Relaxed structures: LiAgGa2S4

One point defect at a time was put into LiAgGa2S4: Ga vacancy (site 2 of 2); Ag vacancy. The perfect cell has 32 atoms. Its lattice was held, and the atoms relaxed.

LiAgGa2S4 (I-4), relaxed in r2SCAN (VASP):
{"group": "I-4", "cell": {"a": 5.666, "c": 10.335}, "sites": [["Ag", "2c", 0, 0.5, 0.25], ["Ga", "2b", 0, 0, 0.5], ["Ga", "2d", 0, 0.5, 0.75], ["Li", "2a", 0, 0, 0], ["S", "8g", 0.2192, 0.2577, 0.6206]]}

LiAgGa2S4 (I-4), relaxed in PBEsol (GPAW):
{"group": "I-4", "cell": {"a": 5.632, "c": 10.42}, "sites": [["Ag", "2c", 0, 0.5, 0.25], ["Ga", "2b", 0, 0, 0.5], ["Ga", "2d", 0, 0.5, 0.75], ["Li", "2a", 0, 0, 0], ["S", "8g", 0.226, 0.2557, 0.6217]]}

A neutral Ga vacancy (site 2 of 2) in LiAgGa2S4 (I-4), 32-atom cell, spin-polarized, relaxed in r2SCAN (VASP):
{"group": "I-4", "cell": {"a": 8.013, "c": 20.671}, "sites": [["Ag", "4e", 0, 0, 0.2571], ["Ag", "4f", 0, 0.5, 0.0034], ["Ga", "2a", 0, 0, 0], ["Ga", "2b", 0, 0, 0.5], ["Ga", "2d", 0, 0.5, 0.75], ["Ga", "8g", 0.2419, 0.7528, 0.6255], ["Li", "8g", 0.2427, 0.2508, 0.1263], ["S", "8g", 0.0048, 0.7655, 0.5629], ["S", "8g", 0.0126, 0.2682, 0.8142], ["S", "8g", 0.0128, 0.2623, 0.3157], ["S", "8g", 0.0175, 0.7706, 0.065]]}

A neutral Ga vacancy (site 2 of 2) in LiAgGa2S4 (I-4), 32-atom cell, spin-polarized, relaxed in PBEsol (GPAW) (doubtful):
{"group": "I-4", "cell": {"a": 7.965, "c": 20.839}, "sites": [["Ag", "4e", 0, 0, 0.2605], ["Ag", "4f", 0, 0.5, 0.0013], ["Ga", "2a", 0, 0, 0], ["Ga", "2b", 0, 0, 0.5], ["Ga", "2d", 0, 0.5, 0.75], ["Ga", "8g", 0.2432, 0.2472, 0.3722], ["Li", "8g", 0.2431, 0.7464, 0.3715], ["S", "8g", 0.0074, 0.7627, 0.5641], ["S", "8g", 0.0103, 0.2614, 0.8123], ["S", "8g", 0.0121, 0.7652, 0.0651], ["S", "8g", 0.0127, 0.2749, 0.3091]]}

A neutral Ag vacancy in LiAgGa2S4 (I-4), 32-atom cell, relaxed in r2SCAN (VASP):
{"group": "I-4", "cell": {"a": 8.013, "c": 20.671}, "sites": [["Ag", "2a", 0, 0, 0], ["Ag", "2b", 0, 0, 0.5], ["Ag", "2c", 0, 0.5, 0.25], ["Ga", "4e", 0, 0, 0.245], ["Ga", "4f", 0, 0.5, 0.0016], ["Ga", "8g", 0.2437, 0.75, 0.8721], ["Li", "8g", 0.2429, 0.2525, 0.8722], ["S", "8g", 0.0115, 0.2678, 0.0658], ["S", "8g", 0.0121, 0.7715, 0.3135], ["S", "8g", 0.0133, 0.2696, 0.5637], ["S", "8g", 0.0138, 0.7564, 0.8096]]}

A neutral Ag vacancy in LiAgGa2S4 (I-4), 32-atom cell, relaxed in PBEsol (GPAW):
{"group": "I-4", "cell": {"a": 7.965, "c": 20.839}, "sites": [["Ag", "2a", 0, 0, 0], ["Ag", "2b", 0, 0, 0.5], ["Ag", "2c", 0, 0.5, 0.25], ["Ga", "4e", 0, 0, 0.2455], ["Ga", "4f", 0, 0.5, 0.0014], ["Ga", "8g", 0.244, 0.7509, 0.8721], ["Li", "8g", 0.2414, 0.2526, 0.8717], ["S", "8g", 0.0086, 0.2634, 0.0652], ["S", "8g", 0.0092, 0.7669, 0.3133], ["S", "8g", 0.0114, 0.2651, 0.5635], ["S", "8g", 0.0133, 0.7508, 0.808]]}
